Relaxed surfaces of Al2Se3 (Cc)

Miller indices refer to the conventional cell with roughly a = 6.8 Å, b = 11.7 Å, c = 6.8 Å, beta = 109.5°. A slab's termination, or an adsorbate's site, needn't be the most stable one. Unless it was free, the lattice is the bulk crystal's, which may come from another functional.

A (010) slab (12 Al and 18 Se atoms), relaxed in r2SCAN:
30
Lattice="6.6861 0 0 -2.1389 6.3781 0 0 0 29.8048" pbc="T T F"
Se 1.127 6.345 6.885
Se -0.989 3.178 7.082
Al 5.199 0.986 7.531
Al 2.346 0.669 8.944
Se 2.239 3.149 8.958
Al 4.535 3.905 8.979
Se 4.557 6.329 9.056
Se 3.408 0.057 10.927
Al 1.19 4.12 10.931
Se -1.05 3.137 11.009
Se 2.291 3.13 12.876
Se 0.094 0.049 12.979
Al 4.517 4.115 12.951
Al 5.641 0.724 14.883
Se 5.593 3.174 14.924
Al 1.228 3.913 14.922
Se 1.181 6.363 14.881
Se 2.368 3.238 16.826
Al 2.244 0.926 16.854
Se 4.565 6.319 16.929
Se 1.224 6.326 18.795
Al 5.602 0.931 18.874
Se -1.004 3.246 18.877
Se 2.283 3.14 20.749
Al 2.261 0.716 20.826
Se 4.512 6.338 20.847
Al 4.62 3.858 20.861
Al 0.786 4.176 22.274
Se 1.285 6.367 22.722
Se 5.54 3.156 22.92

A (010) slab (12 Al and 18 Se atoms), relaxed in r2SCAN:
30
Lattice="6.6861 0 0 -2.1389 6.3781 0 0 0 31.6288" pbc="T T F"
Se 1.149 1.48 7.246
Se 2.007 5.298 7.806
Al -0.147 5.956 8.162
Al 1.189 3.295 8.732
Se -1.224 3.876 8.778
Se 6.449 0.22 10.912
Se 2.273 2.995 10.916
Al 4.351 4.273 10.88
Se 0.996 6.355 12.833
Al 5.402 0.865 12.867
Se 5.436 3.314 12.863
Al 1.104 3.898 12.859
Al 2.04 0.932 14.8
Se 2.209 3.237 14.791
Se 4.34 6.362 14.864
Al 5.383 0.932 16.829
Se 5.552 3.237 16.838
Se 0.997 6.362 16.765
Al 2.059 0.865 18.762
Se 2.093 3.314 18.766
Al 4.447 3.898 18.769
Se 4.339 6.355 18.795
Se 3.106 0.22 20.717
Se 5.616 2.995 20.712
Al 1.008 4.273 20.749
Al 4.532 3.295 22.896
Se 2.119 3.876 22.85
Al 3.197 5.956 23.467
Se -1.336 5.298 23.823
Se 4.492 1.48 24.383

A (110) slab (12 Al and 18 Se atoms), relaxed in r2SCAN with the first 12 atoms held:
30
Lattice="6.6861 0 0 -1.0694 6.7217 0 0 0 29.9196" pbc="T T F"
Se 4.616 2.134 11.73
Se 1.149 0.429 12.575
Al 3.469 0.781 13.224
Se 3.464 5.331 13.511
Al 5.692 5.86 14.344
Se 0.121 3.688 14.396
Al 2.349 4.092 15.297
Se 3.423 1.905 15.402
Al 5.743 2.254 16.052
Se 0.203 0.263 16.362
Se 2.477 5.16 17.345
Se 5.697 3.455 18.189
Se 2.182 3.946 6.91
Se 5.533 2.264 7.891
Al 4.023 4.065 8.25
Al 1.117 2.823 8.722
Se 2.22 0.59 8.762
Al 4.411 1.027 9.733
Se 4.562 5.647 9.868
Al 0.238 5.908 10.538
Se 1.288 3.849 10.783
Al 1.225 3.757 18.714
Se 2.5 1.792 19.53
Se 5.618 0.552 20.712
Se 1.034 4.822 20.872
Al 1.318 0.356 21.078
Al 3.922 2.166 21.494
Al 3.077 5.672 21.857
Se 4.469 4.042 22.746
Se 2.756 0.65 23.04

A (13-1) slab (16 Al and 24 Se atoms), relaxed in r2SCAN with the first 10 atoms held:
40
Lattice="7.8331 0 0 -1.9056 10.0846 0 0 0 26.6613" pbc="T T F"
Se -0.094 3.062 12.464
Se 1.89 6.488 12.457
Se 5.807 6.513 12.491
Se -0.059 9.847 12.55
Se 3.991 9.782 12.47
Se 3.956 3.118 12.551
Al 2.036 8.799 13.221
Al 2.001 2.098 13.251
Al -0.078 5.331 13.349
Al 3.838 5.305 13.313
Se 6.393 4.508 8.997
Se 3.961 0.867 9.121
Al 0.667 5.707 9.079
Se 3.753 7.529 9.136
Se -0.284 7.821 9.113
Se 2.213 4.073 9.238
Se -0.018 0.812 9.268
Al 0.223 3.048 10.071
Al 5.643 6.578 10.069
Al 3.792 9.696 10.136
Al 0.204 10.015 10.122
Se 5.679 2.045 15.505
Se 2.022 8.718 15.635
Se 1.792 2.106 15.658
Se -0.035 5.348 15.675
Se 3.816 5.471 15.73
Se 6.169 8.772 16.285
Al 3.751 0.9 16.498
Al 7.581 0.993 16.512
Al 5.839 4.326 16.462
Al 3.997 7.71 16.726
Al -0.436 9.477 18.577
Se 3.405 0.711 18.75
Se 5.674 4.312 18.794
Se 7.438 1.018 18.924
Se 3.635 7.624 19.011
Al -0.09 3.394 19.106
Al 1.58 6.591 19.302
Se 1.931 4.298 19.632
Se -0.443 7.54 19.871
